Relaxed point defects in YInCu2O4 (P-3m1)

Each is one defect in a periodic cell, named by the atoms that it adds and removes. Nearby atoms may have rearranged, and its site needn't be the most stable one. Unless it was free, the lattice is the bulk crystal's, which may come from another functional.

One O vacancy (Cu18In9O35Y9, charge +2), loosely relaxed in r2SCAN:
71
Lattice="10.2851 0 0 5.1425 8.9071 0 0 0 11.4199" pbc="T T T"
Y 3.42 0.01 0.006
Y 6.84 0.011 0.023
Y 10.27 5.946 0.034
Y 5.127 2.975 0.121
Y 6.849 5.943 0.087
Y 13.686 5.951 0.184
O 6.935 2.027 1.045
O 8.562 4.86 1.045
O 6.764 7.981 1.048
O 3.307 2.028 1.054
O 11.953 4.834 1.066
O 5.149 4.957 1.141
O 10.264 7.933 1.088
O 13.787 8.017 1.064
Cu 3.281 1.98 2.87
Cu 6.861 1.986 2.862
Cu 8.55 4.947 2.862
Cu 11.966 4.881 2.888
Cu 5.152 4.959 2.94
Cu 10.276 7.923 2.906
Cu 6.808 7.967 2.861
Cu 13.781 8.006 2.887
Cu 0.903 1.318 3.148
O 10.304 1.981 4.646
O 3.403 1.973 4.692
O 6.836 1.97 4.683
O 5.134 4.957 4.744
O 8.566 4.975 4.684
O 11.986 4.957 4.712
O 6.857 7.928 4.686
O 10.277 7.924 4.727
O 13.71 7.934 4.711
In 8.569 2.973 5.635
In 3.431 0.001 5.739
In 6.846 0.007 5.726
In 10.267 0.006 5.745
In 5.14 2.968 5.709
In 11.986 2.986 5.733
In 6.859 5.939 5.722
In 10.278 5.95 5.725
In 13.698 5.952 5.712
O 1.708 0.992 6.715
O 5.133 1.008 6.734
O 8.566 1.027 6.695
O 3.426 3.961 6.707
O 6.87 3.95 6.687
O 10.256 3.952 6.695
O 5.143 6.935 6.712
O 8.557 6.932 6.736
O 11.997 6.936 6.748
Cu 1.679 1.01 8.531
Cu 8.585 1.053 8.515
Cu 10.242 3.921 8.515
Cu 3.514 4.025 8.523
Cu 6.795 3.981 8.502
Cu 5.118 6.843 8.526
Cu 5.131 1.027 8.566
Cu 8.55 6.929 8.566
Cu 12.01 6.924 8.584
O 8.58 1.019 10.344
O 10.265 3.941 10.345
O 6.74 4.015 10.323
O 3.529 4.053 10.346
O 5.104 6.81 10.347
O 1.671 1.018 10.357
O 5.126 1.036 10.394
O 8.536 6.927 10.392
O 12.022 6.914 10.417
Y 1.831 3.068 11.133
Y 5.119 8.772 11.146
Y 8.432 3.051 11.167

One Y vacancy (Cu18In9O36Y8, charge -3), loosely relaxed in r2SCAN:
71
Lattice="10.2851 0 0 5.1425 8.9071 0 0 0 11.4199" pbc="T T T"
Y 10.287 5.934 0.047
Y 12.082 8.906 -0.001
O 3.451 1.993 1.095
O 6.834 1.993 1.097
O 5.142 4.917 1.095
O 8.557 4.94 1.058
O 12.015 4.94 1.06
O 10.285 7.93 1.059
O 10.286 2.236 1.182
O 7.08 7.788 1.178
O 13.501 7.792 1.177
Cu 3.466 2.004 2.896
Cu 6.815 2.008 2.898
Cu 10.285 2.111 2.937
Cu 5.142 4.901 2.896
Cu 8.56 4.943 2.862
Cu 12.01 4.944 2.864
Cu 6.964 7.858 2.934
Cu 10.285 7.93 2.863
Cu 13.601 7.855 2.934
O 3.445 1.994 4.727
O 6.834 1.995 4.729
O 5.14 4.93 4.727
O 8.559 4.946 4.701
O 12.004 4.947 4.702
O 6.856 7.921 4.75
O 10.282 7.932 4.701
O 13.706 7.919 4.75
O 10.282 1.987 4.753
In 3.428 0.004 5.706
In 6.852 0.004 5.707
In 10.282 0.005 5.706
In 5.139 2.975 5.74
In 8.567 2.976 5.708
In 11.999 2.975 5.707
In 6.856 5.941 5.705
In 10.281 5.944 5.675
In 13.71 5.94 5.706
O 1.717 0.997 6.662
O 5.141 0.984 6.711
O 8.566 0.996 6.661
O 3.417 3.969 6.712
O 6.864 3.97 6.712
O 10.284 3.987 6.684
O 5.141 6.931 6.658
O 8.587 6.922 6.685
O 11.979 6.922 6.685
Cu 1.826 1.056 8.478
Cu 8.459 1.054 8.477
Cu 10.284 4.009 8.515
Cu 5.141 6.8 8.473
Cu 8.609 6.905 8.516
Cu 11.961 6.908 8.516
Cu 5.141 0.979 8.55
Cu 3.416 3.965 8.551
Cu 6.867 3.967 8.551
O 1.931 1.113 10.235
O 8.348 1.117 10.233
O 5.144 6.665 10.229
O 10.286 3.986 10.315
O 8.595 6.913 10.317
O 11.978 6.914 10.317
O 5.145 0.972 10.354
O 3.414 3.964 10.355
O 6.874 3.964 10.355
Y 3.348 0.001 11.415
Y 8.616 2.896 11.417
Y 11.956 2.896 11.417
Y 5.144 2.967 11.363
Y 3.472 6.008 11.415
Y 6.813 6.006 11.416

One Y vacancy (Cu18In9O36Y8, charge -2, atomic moments summing to 1 μB), loosely relaxed in r2SCAN:
71
Lattice="10.2851 0 0 5.1425 8.9071 0 0 0 11.4199" pbc="T T T"
Y 10.285 5.937 0.037
Y 6.819 6.009 -0.001
Y 13.753 6.01 0.001
Y 12.087 8.905 -0.001
O 3.45 1.99 1.098
O 6.836 1.99 1.1
O 5.143 4.922 1.097
O 8.56 4.938 1.058
O 12.011 4.936 1.058
O 10.285 7.932 1.058
O 10.287 2.228 1.184
O 7.076 7.789 1.185
O 13.506 7.794 1.183
Cu 3.467 2.008 2.898
Cu 6.815 2.004 2.9
Cu 10.286 2.118 2.933
Cu 5.141 4.903 2.897
Cu 8.562 4.94 2.86
Cu 12.007 4.939 2.86
Cu 6.969 7.856 2.935
Cu 10.283 7.927 2.86
Cu 13.596 7.855 2.935
O 3.444 1.994 4.729
O 6.835 1.993 4.73
O 10.282 1.988 4.746
O 5.14 4.935 4.726
O 8.56 4.946 4.697
O 12.004 4.946 4.697
O 6.854 7.922 4.748
O 10.282 7.932 4.696
O 13.707 7.92 4.748
In 3.428 0.005 5.705
In 6.851 0.004 5.706
In 10.282 0.005 5.706
In 5.14 2.977 5.738
In 8.564 2.978 5.709
In 12.001 2.978 5.709
In 6.857 5.939 5.704
In 10.281 5.942 5.675
In 13.708 5.94 5.704
O 1.715 0.998 6.664
O 5.141 0.985 6.716
O 8.567 0.996 6.664
O 3.419 3.972 6.717
O 6.862 3.971 6.717
O 10.283 3.983 6.686
O 5.14 6.93 6.667
O 8.586 6.924 6.683
O 11.979 6.922 6.684
Cu 1.83 1.055 8.476
Cu 8.455 1.055 8.477
Cu 10.284 4.006 8.514
Cu 5.141 6.794 8.479
Cu 8.608 6.909 8.512
Cu 11.96 6.905 8.514
Cu 5.143 0.982 8.553
Cu 3.42 3.97 8.554
Cu 6.864 3.969 8.554
O 1.926 1.109 10.228
O 8.352 1.114 10.228
O 5.143 6.673 10.228
O 10.288 3.981 10.314
O 8.594 6.915 10.312
O 11.98 6.914 10.314
O 5.145 0.97 10.354
O 3.418 3.967 10.356
O 6.87 3.966 10.356
Y 3.343 -0.001 11.415
Y 1.677 2.892 11.411
Y 8.612 2.895 11.413
Y 5.145 2.966 11.375

One In vacancy (Cu18In8O36Y9, charge -3), loosely relaxed in r2SCAN:
71
Lattice="10.2851 0 0 5.1425 8.9071 0 0 0 11.4199" pbc="T T T"
Y 0 0.002 0.001
Y 10.284 5.941 0.128
O 3.465 2.002 1.006
O 6.819 2.002 1.006
O 10.285 1.982 1.04
O 5.143 4.907 1.005
O 6.856 7.919 1.04
O 13.711 7.918 1.042
O 8.538 4.932 1.097
O 12.031 4.931 1.095
O 10.285 7.957 1.095
Cu 3.488 2.016 2.825
Cu 6.795 2.014 2.825
Cu 10.285 2.212 2.846
Cu 5.142 4.88 2.825
Cu 7.059 7.8 2.845
Cu 13.512 7.801 2.849
Cu 8.568 4.949 2.922
Cu 12.002 4.947 2.92
Cu 10.284 7.922 2.919
O 3.461 1.998 4.63
O 6.822 1.997 4.63
O 10.285 2.312 4.621
O 5.141 4.909 4.63
O 7.147 7.751 4.62
O 13.432 7.755 4.625
O 8.576 4.951 4.741
O 11.995 4.952 4.739
O 10.286 7.914 4.738
In 3.386 0.001 5.707
In 6.9 0.001 5.707
In 1.694 2.932 5.707
In 8.592 2.932 5.707
In 5.143 2.969 5.676
In 10.286 5.94 5.737
In 3.45 5.976 5.707
In 6.836 5.976 5.707
O 5.142 0.996 6.676
O 3.433 3.957 6.675
O 6.852 3.958 6.674
O 1.997 1.153 6.791
O 8.283 1.157 6.795
O 10.287 4 6.783
O 5.143 6.595 6.795
O 8.606 6.911 6.784
O 11.967 6.911 6.784
Cu 5.143 0.989 8.495
Cu 3.426 3.961 8.494
Cu 6.859 3.96 8.493
Cu 1.916 1.107 8.567
Cu 8.369 1.108 8.57
Cu 10.286 4.031 8.588
Cu 5.143 6.696 8.569
Cu 8.634 6.896 8.588
Cu 11.938 6.895 8.588
O 5.143 0.955 10.319
O 3.398 3.979 10.318
O 6.889 3.978 10.318
O 1.714 0.991 10.373
O 8.573 0.991 10.375
O 10.285 4.006 10.408
O 5.143 6.932 10.375
O 8.611 6.908 10.407
O 11.961 6.907 10.407
Y 5.143 2.971 11.291
Y 3.427 0.001 11.417
Y 6.858 0.001 11.416
Y 1.714 2.97 11.416
Y 8.571 2.971 11.418
Y 6.858 5.941 11.415
Y 13.714 5.941 11.416

One In vacancy (Cu18In8O36Y9, charge -2, atomic moments summing to 1 μB), loosely relaxed in r2SCAN:
71
Lattice="10.2851 0 0 5.1425 8.9071 0 0 0 11.4199" pbc="T T T"
Y 3.429 0.003 -0.001
Y 10.285 0.002 0
Y 10.286 5.94 0.108
O 3.46 2 1.016
O 6.824 1.999 1.016
O 10.286 1.981 1.05
O 5.141 4.913 1.016
O 6.857 7.919 1.047
O 8.542 4.933 1.095
O 12.028 4.933 1.096
O 13.711 7.918 1.05
O 10.286 7.952 1.097
Cu 3.488 2.017 2.834
Cu 6.797 2.015 2.834
Cu 5.141 4.885 2.835
Cu 10.286 2.208 2.853
Cu 8.567 4.949 2.918
Cu 12.002 4.947 2.918
Cu 7.058 7.803 2.851
Cu 13.514 7.803 2.854
Cu 10.284 7.923 2.919
O 3.46 1.998 4.638
O 6.823 1.997 4.638
O 10.286 2.304 4.621
O 5.14 4.913 4.638
O 7.139 7.755 4.621
O 13.433 7.755 4.622
O 8.575 4.949 4.735
O 11.997 4.951 4.734
O 10.287 7.914 4.735
In 3.389 0.001 5.706
In 6.897 0.001 5.709
In 1.696 2.937 5.707
In 8.59 2.936 5.708
In 5.142 2.971 5.681
In 10.285 5.938 5.733
In 3.447 5.972 5.709
In 6.839 5.973 5.707
O 5.142 0.995 6.679
O 3.431 3.958 6.681
O 6.852 3.959 6.678
O 1.996 1.154 6.794
O 8.29 1.153 6.793
O 10.288 3.996 6.776
O 5.143 6.605 6.794
O 8.606 6.913 6.777
O 11.967 6.91 6.776
Cu 5.143 0.987 8.495
Cu 3.427 3.961 8.497
Cu 6.86 3.96 8.496
Cu 1.913 1.105 8.562
Cu 8.372 1.105 8.563
Cu 10.287 4.026 8.58
Cu 5.142 6.704 8.562
Cu 8.633 6.896 8.58
Cu 11.938 6.893 8.579
O 5.142 0.96 10.317
O 3.401 3.977 10.318
O 6.885 3.976 10.318
O 1.715 0.991 10.366
O 8.573 0.99 10.367
O 10.287 3.999 10.398
O 5.143 6.932 10.365
O 8.605 6.911 10.398
O 11.967 6.91 10.397
Y 5.143 2.97 11.309
Y 6.858 0.002 11.413
Y 1.715 2.969 11.417
Y 8.57 2.969 11.416
Y 6.857 5.94 11.416
Y 13.713 5.941 11.415

One interstitial O atom (Cu18In9O37Y9, charge -2), loosely relaxed in r2SCAN:
73
Lattice="10.2851 0 0 5.1425 8.9071 0 0 0 11.4199" pbc="T T T"
Y 5.146 2.974 0.205
Y 10.285 5.938 0.276
Y 0.004 0.002 0.619
O 10.291 2.189 1.033
O 7.04 7.816 1.036
O 13.53 7.814 1.041
O 3.36 1.943 1.056
O 6.934 1.939 1.055
O 8.477 4.897 1.062
O 12.094 4.899 1.063
O 5.148 5.037 1.057
O 10.292 8.025 1.061
Cu 3.347 1.941 2.877
Cu 6.955 1.93 2.878
Cu 10.287 2.15 2.892
Cu 8.478 4.896 2.891
Cu 12.085 4.915 2.891
Cu 5.148 5.056 2.879
Cu 7.009 7.832 2.892
Cu 13.509 7.8 2.89
Cu 10.305 7.999 2.889
O 15.419 8.904 2.981
O 3.415 1.971 4.708
O 6.872 1.968 4.711
O 8.544 4.932 4.733
O 12.028 4.934 4.733
O 5.141 4.965 4.712
O 10.288 7.947 4.731
O 10.287 2.165 4.769
O 7.017 7.827 4.766
O 13.55 7.821 4.753
In 15.425 8.906 5.212
In 5.144 2.968 5.628
In 10.288 5.94 5.648
In 8.577 2.968 5.779
In 11.997 2.969 5.779
In 6.859 5.943 5.777
In 13.712 5.943 5.782
In 8.571 8.904 5.776
In 12.004 8.903 5.78
O 1.682 0.969 6.701
O 5.144 1.029 6.721
O 8.606 0.966 6.706
O 3.463 3.94 6.721
O 6.829 3.944 6.72
O 5.141 6.967 6.707
O 10.288 4.032 6.755
O 8.635 6.896 6.755
O 11.945 6.897 6.759
Cu 1.547 0.891 8.548
Cu 5.142 1.109 8.542
Cu 3.534 3.9 8.541
Cu 6.755 3.902 8.54
Cu 8.747 0.887 8.552
Cu 10.289 4.134 8.562
Cu 8.721 6.85 8.562
Cu 11.86 6.847 8.565
Cu 5.141 7.129 8.552
O 5.145 1.092 10.349
O 3.519 3.914 10.347
O 6.775 3.912 10.347
O 1.599 0.923 10.387
O 8.697 0.921 10.392
O 10.289 4.091 10.361
O 8.688 6.869 10.363
O 11.893 6.865 10.365
O 5.142 7.072 10.392
Y 8.593 2.962 11.296
Y 11.988 2.959 11.293
Y 6.859 5.963 11.291
Y 13.721 5.957 11.294
Y 8.554 8.904 11.299
Y 12.02 8.904 11.287

One interstitial O atom (Cu18In9O37Y9, charge -1, atomic moments summing to 1 μB), relaxed in r2SCAN:
73
Lattice="10.2851 0 0 5.1425 8.9071 0 0 0 11.4199" pbc="T T T"
Y 5.139 2.967 0.214
Y 10.285 5.938 0.256
Y 0.009 0.006 0.467
O 10.279 2.173 1.049
O 7.017 7.814 1.049
O 13.573 7.838 1.05
O 3.344 1.934 1.067
O 6.931 1.94 1.071
O 8.48 4.897 1.075
O 12.084 4.892 1.073
O 5.148 5.032 1.071
O 10.281 8.018 1.073
Cu 6.919 1.937 2.891
Cu 3.367 1.951 2.885
Cu 10.253 2.068 2.891
Cu 8.476 4.896 2.895
Cu 12.096 4.918 2.894
Cu 5.142 5.026 2.891
Cu 6.912 7.839 2.891
Cu 13.593 7.845 2.89
Cu 10.311 8.011 2.894
O 0.147 0.092 2.953
O 3.406 1.967 4.716
O 6.872 1.968 4.723
O 10.268 2.145 4.739
O 8.543 4.932 4.727
O 12.027 4.935 4.727
O 5.142 4.966 4.723
O 6.989 7.82 4.74
O 10.288 7.947 4.726
O 13.604 7.853 4.74
In 0.009 0.006 5.362
In 5.139 2.967 5.652
In 10.288 5.939 5.658
In 8.572 2.971 5.782
In 11.992 2.974 5.77
In 6.859 5.938 5.783
In 13.714 5.95 5.768
In 8.571 8.898 5.768
In 12.01 8.9 5.768
O 1.666 0.962 6.688
O 5.144 1.019 6.721
O 8.624 0.963 6.703
O 3.455 3.946 6.722
O 6.828 3.942 6.724
O 10.287 4.016 6.748
O 8.622 6.901 6.748
O 11.956 6.903 6.747
O 5.146 6.988 6.704
Cu 1.543 0.89 8.535
Cu 8.745 0.893 8.546
Cu 5.145 1.101 8.543
Cu 3.528 3.906 8.543
Cu 6.752 3.898 8.543
Cu 5.143 7.127 8.546
Cu 10.287 4.11 8.56
Cu 8.705 6.856 8.56
Cu 11.876 6.856 8.562
O 6.765 3.905 10.35
O 1.601 0.923 10.372
O 8.688 0.925 10.381
O 5.146 1.086 10.352
O 3.516 3.916 10.352
O 10.282 4.079 10.364
O 8.674 6.868 10.365
O 11.902 6.87 10.369
O 5.143 7.062 10.382
Y 8.573 2.963 11.292
Y 11.993 2.965 11.286
Y 6.852 5.944 11.289
Y 13.72 5.953 11.314
Y 8.563 8.904 11.293
Y 12.014 8.905 11.309

One interstitial Y atom (Cu18In9O36Y10, charge +3), loosely relaxed in r2SCAN:
73
Lattice="10.2851 0 0 5.1425 8.9071 0 0 0 11.4199" pbc="T T T"
O 12 4.928 1.029
O 10.265 7.925 1.037
O 13.731 7.922 1.034
O 6.861 1.984 1.063
O 5.138 4.949 1.063
O 8.575 4.945 1.062
O 10.427 1.897 1.239
O 3.275 1.888 1.262
O 6.858 8.093 1.264
Y 1.717 0.992 2.826
Cu 11.998 4.944 2.844
Cu 13.713 7.915 2.848
Cu 6.857 2.057 2.862
Cu 4.256 2.434 2.893
Cu 9.475 2.424 2.866
Cu 5.213 4.909 2.862
Cu 8.513 4.918 2.862
Cu 6.866 6.973 2.905
Cu 10.278 7.917 2.851
O 3.234 1.872 4.456
O 10.43 1.891 4.48
O 6.849 8.15 4.457
O 6.859 1.99 4.676
O 5.157 4.937 4.677
O 8.562 4.938 4.676
O 11.998 4.939 4.668
O 10.273 7.922 4.674
O 13.72 7.919 4.672
In 5.17 2.98 5.724
In 8.566 2.972 5.714
In 11.998 2.983 5.705
In 6.86 5.905 5.724
In 10.291 5.943 5.675
In 13.707 5.941 5.671
In 8.576 8.904 5.705
In 11.998 8.897 5.676
In 15.414 8.901 5.708
O 5.119 1.023 6.649
O 3.449 3.924 6.645
O 5.185 6.927 6.647
O 8.529 6.932 6.649
O 1.711 0.994 6.661
O 8.586 1.016 6.654
O 10.273 3.933 6.652
O 6.867 3.952 6.715
O 12 6.926 6.669
Cu 1.717 0.988 8.49
Cu 8.59 1.042 8.493
Cu 5.111 1.055 8.492
Cu 3.472 3.897 8.486
Cu 10.252 3.912 8.49
Cu 6.856 3.96 8.547
Cu 5.221 6.918 8.488
Cu 8.495 6.925 8.49
Cu 12 6.929 8.493
O 1.715 0.988 10.311
O 5.136 1.022 10.321
O 8.576 1.015 10.319
O 3.456 3.934 10.314
O 10.266 3.941 10.314
O 5.18 6.916 10.316
O 8.537 6.918 10.318
O 11.998 6.933 10.309
O 6.852 3.964 10.374
Y 12.001 2.993 11.296
Y 8.592 8.893 11.301
Y 15.409 8.891 11.302
Y 5.143 2.97 11.397
Y 8.571 2.972 11.381
Y 6.859 5.939 11.406
Y 10.293 5.944 11.374
Y 13.706 5.942 11.366
Y 11.999 8.897 11.386

One interstitial Cu atom (Cu19In9O36Y9, charge +1), loosely relaxed in r2SCAN:
73
Lattice="10.2851 0 0 5.1425 8.9071 0 0 0 11.4199" pbc="T T T"
Y 6.857 -0.001 0.032
Y 5.152 2.971 0.013
Y 8.562 2.972 0.018
Y 3.429 5.938 0.028
Y 6.858 5.93 0.022
Y 10.283 5.938 0.03
O 3.381 1.947 1.048
O 10.334 1.943 1.047
O 11.999 4.888 1.039
O 10.233 7.946 1.039
O 13.764 7.945 1.039
O 6.853 7.979 1.048
O 6.856 1.984 1.093
O 5.146 4.943 1.092
O 8.568 4.944 1.094
Cu 1.724 0.992 1.981
Cu 6.856 2.006 2.906
Cu 3.609 2.078 2.877
Cu 10.11 2.057 2.877
Cu 5.164 4.936 2.905
Cu 8.555 4.94 2.907
Cu 11.998 4.921 2.855
Cu 6.843 7.722 2.878
Cu 10.257 7.931 2.855
Cu 13.739 7.93 2.855
O 3.473 2.004 4.69
O 6.856 1.993 4.726
O 10.239 2.001 4.691
O 5.154 4.941 4.725
O 8.561 4.943 4.727
O 11.998 4.952 4.677
O 6.853 7.867 4.693
O 10.287 7.915 4.678
O 13.709 7.915 4.678
In 5.151 2.975 5.745
In 8.563 2.975 5.744
In 11.999 2.978 5.665
In 6.857 5.929 5.744
In 10.29 5.941 5.694
In 13.709 5.941 5.692
In 8.579 8.903 5.666
In 11.999 8.903 5.691
In 15.419 8.903 5.669
O 1.715 0.991 6.621
O 5.142 0.976 6.689
O 8.572 0.976 6.69
O 3.414 3.965 6.69
O 6.858 3.961 6.744
O 10.301 3.964 6.69
O 5.13 6.938 6.69
O 8.583 6.939 6.69
O 12 6.929 6.702
Cu 1.715 0.99 8.441
Cu 5.182 0.99 8.507
Cu 8.532 0.991 8.508
Cu 3.446 3.988 8.509
Cu 10.268 3.987 8.51
Cu 5.126 6.894 8.509
Cu 8.589 6.895 8.509
Cu 12 6.928 8.539
Cu 6.859 3.962 8.566
O 1.715 0.989 10.253
O 5.189 1.019 10.323
O 8.525 1.02 10.324
O 3.477 3.979 10.325
O 10.238 3.98 10.326
O 5.15 6.87 10.325
O 8.566 6.871 10.324
O 6.859 3.961 10.382
O 11.999 6.927 10.366
Y 11.999 3.008 11.225
Y 8.608 8.884 11.219
Y 15.391 8.884 11.22

One interstitial In atom (Cu18In10O36Y9, charge +3), loosely relaxed in r2SCAN:
73
Lattice="10.2851 0 0 5.1425 8.9071 0 0 0 11.4199" pbc="T T T"
Y 5.16 2.979 0.016
Y 8.551 2.98 0.012
Y 6.857 5.918 0.017
Y 10.286 5.941 0.075
Y 13.709 5.939 0.073
Y 11.996 8.903 0.071
O 11.998 4.836 1.049
O 13.808 7.974 1.048
O 3.321 1.919 1.084
O 10.379 1.917 1.078
O 6.857 1.997 1.129
O 5.158 4.939 1.128
O 8.554 4.938 1.127
O 6.849 8.036 1.079
O 10.188 7.973 1.052
In 1.69 0.987 2.383
Cu 6.879 2.036 2.931
Cu 3.767 2.166 2.898
Cu 9.899 2.171 2.895
Cu 5.2 4.937 2.93
Cu 8.536 4.925 2.931
Cu 11.996 4.875 2.863
Cu 6.852 7.504 2.896
Cu 10.221 7.952 2.865
Cu 13.778 7.957 2.861
O 3.484 2.009 4.688
O 6.865 2.003 4.741
O 10.238 2.004 4.684
O 5.168 4.942 4.741
O 8.559 4.94 4.743
O 12.004 4.942 4.681
O 6.861 7.862 4.686
O 10.283 7.923 4.684
O 13.723 7.922 4.681
In 12.004 3.005 5.725
In 10.3 5.945 5.707
In 13.71 5.945 5.706
In 8.605 8.893 5.727
In 12.005 8.899 5.707
In 15.403 8.892 5.726
In 5.17 2.984 5.794
In 8.557 2.984 5.795
In 6.864 5.917 5.793
O 1.719 0.994 6.603
O 5.153 0.986 6.704
O 8.574 0.984 6.704
O 3.429 3.967 6.705
O 10.298 3.967 6.706
O 5.14 6.932 6.704
O 8.586 6.933 6.707
O 12.005 6.93 6.723
O 6.863 3.962 6.776
Cu 1.717 0.991 8.424
Cu 5.205 1.009 8.523
Cu 8.511 1.007 8.521
Cu 3.476 3.997 8.523
Cu 10.243 4 8.523
Cu 5.133 6.871 8.521
Cu 8.586 6.874 8.524
Cu 6.859 3.959 8.594
Cu 12.002 6.931 8.568
O 1.714 0.989 10.241
O 5.21 1.038 10.34
O 8.497 1.037 10.337
O 3.504 3.995 10.339
O 10.211 3.997 10.339
O 5.146 6.84 10.337
O 8.566 6.844 10.34
O 6.856 3.961 10.409
O 11.999 6.927 10.405
Y 11.999 3.036 11.113
Y 8.629 8.873 11.116
Y 15.368 8.872 11.104

One interstitial In atom (Cu18In10O36Y9, charge +1), relaxed in r2SCAN:
73
Lattice="10.2851 0 0 5.1425 8.9071 0 0 0 11.4199" pbc="T T T"
Y 10.287 5.938 0.015
Y 13.712 5.937 0.016
Y 11.999 8.901 0.005
O 3.453 1.995 1.026
O 10.266 1.996 1.026
O 5.166 4.932 1.05
O 8.546 4.936 1.048
O 6.86 7.88 1.024
O 6.853 1.997 1.05
O 11.999 4.906 1.051
O 10.257 7.935 1.052
O 13.74 7.934 1.052
Cu 3.945 2.291 2.821
Cu 9.813 2.291 2.827
Cu 6.879 7.333 2.824
In 1.734 0.987 2.933
Cu 6.849 2.038 2.863
Cu 5.196 4.913 2.862
Cu 8.515 4.921 2.86
Cu 11.995 4.926 2.86
Cu 10.271 7.921 2.86
Cu 13.717 7.92 2.86
O 3.495 2.021 4.658
O 6.854 1.99 4.688
O 10.209 2.028 4.665
O 5.15 4.942 4.688
O 8.559 4.943 4.684
O 11.995 4.948 4.677
O 6.857 7.826 4.662
O 10.283 7.916 4.677
O 13.709 7.917 4.676
In 5.153 2.976 5.73
In 8.554 2.977 5.734
In 11.997 2.999 5.705
In 6.855 5.922 5.736
In 10.287 5.942 5.679
In 13.706 5.942 5.678
In 8.594 8.892 5.701
In 11.997 8.902 5.68
In 15.401 8.893 5.696
O 1.711 0.989 6.624
O 5.151 0.979 6.682
O 8.559 0.978 6.683
O 3.423 3.976 6.682
O 6.854 3.96 6.693
O 10.287 3.978 6.685
O 5.124 6.926 6.684
O 8.586 6.925 6.685
O 11.997 6.929 6.693
Cu 1.712 0.985 8.46
Cu 5.176 0.957 8.5
Cu 8.54 0.957 8.503
Cu 3.421 4.01 8.501
Cu 6.857 3.958 8.502
Cu 10.289 4.008 8.503
Cu 5.093 6.917 8.503
Cu 8.617 6.914 8.503
Cu 11.999 6.925 8.529
O 1.715 0.983 10.282
O 5.17 0.98 10.311
O 8.547 0.982 10.315
O 3.44 3.989 10.311
O 6.861 3.952 10.301
O 10.274 3.986 10.315
O 5.12 6.907 10.315
O 8.595 6.906 10.314
O 12 6.922 10.355
Y 5.154 2.972 11.338
Y 12.001 2.983 11.301
Y 6.857 5.923 11.334
Y 8.587 8.897 11.312
Y 15.415 8.897 11.318
Y 8.56 2.973 11.351

One interstitial In atom (Cu18In10O36Y9, charge +2, atomic moments summing to 0.9 μB), relaxed in r2SCAN:
73
Lattice="10.2851 0 0 5.1425 8.9071 0 0 0 11.4199" pbc="T T T"
Y 10.288 5.939 0.021
Y 13.71 5.939 0.019
Y 11.999 8.9 0.012
O 3.431 1.981 1.04
O 10.282 1.982 1.041
O 6.857 7.911 1.041
O 6.852 2.003 1.057
O 5.167 4.931 1.056
O 8.545 4.936 1.057
O 11.999 4.893 1.054
O 10.242 7.943 1.055
O 13.753 7.941 1.056
Cu 3.873 2.241 2.836
Cu 9.87 2.228 2.838
Cu 6.862 7.411 2.836
In 1.734 0.983 2.876
Cu 6.849 2.041 2.863
Cu 5.196 4.913 2.863
Cu 8.522 4.927 2.864
Cu 11.995 4.905 2.862
Cu 10.25 7.933 2.863
Cu 13.737 7.93 2.863
O 3.458 1.997 4.654
O 6.854 1.992 4.684
O 10.248 2 4.658
O 5.152 4.941 4.683
O 8.56 4.944 4.684
O 11.998 4.936 4.68
O 6.856 7.877 4.655
O 10.274 7.922 4.681
O 13.72 7.921 4.681
In 5.158 2.979 5.733
In 8.553 2.98 5.733
In 11.997 3.006 5.739
In 6.856 5.919 5.733
In 10.292 5.942 5.68
In 13.706 5.942 5.679
In 8.602 8.888 5.739
In 11.999 8.9 5.68
In 15.394 8.889 5.735
O 1.713 0.99 6.626
O 5.153 0.994 6.677
O 8.56 0.994 6.678
O 3.436 3.967 6.677
O 6.856 3.96 6.692
O 10.276 3.968 6.68
O 5.14 6.919 6.677
O 8.574 6.918 6.679
O 12 6.929 6.692
Cu 1.713 0.987 8.459
Cu 5.178 0.982 8.498
Cu 8.538 0.983 8.5
Cu 3.443 3.994 8.498
Cu 6.858 3.959 8.503
Cu 10.269 3.993 8.501
Cu 5.12 6.905 8.499
Cu 8.595 6.902 8.5
Cu 12 6.927 8.531
O 1.714 0.986 10.279
O 5.176 0.988 10.309
O 8.541 0.991 10.313
O 3.446 3.988 10.31
O 6.86 3.957 10.305
O 10.266 3.987 10.313
O 5.125 6.9 10.312
O 8.59 6.898 10.311
O 12 6.924 10.359
Y 5.157 2.976 11.336
Y 8.556 2.977 11.347
Y 11.999 2.995 11.263
Y 6.857 5.921 11.337
Y 8.596 8.891 11.268
Y 15.404 8.892 11.274
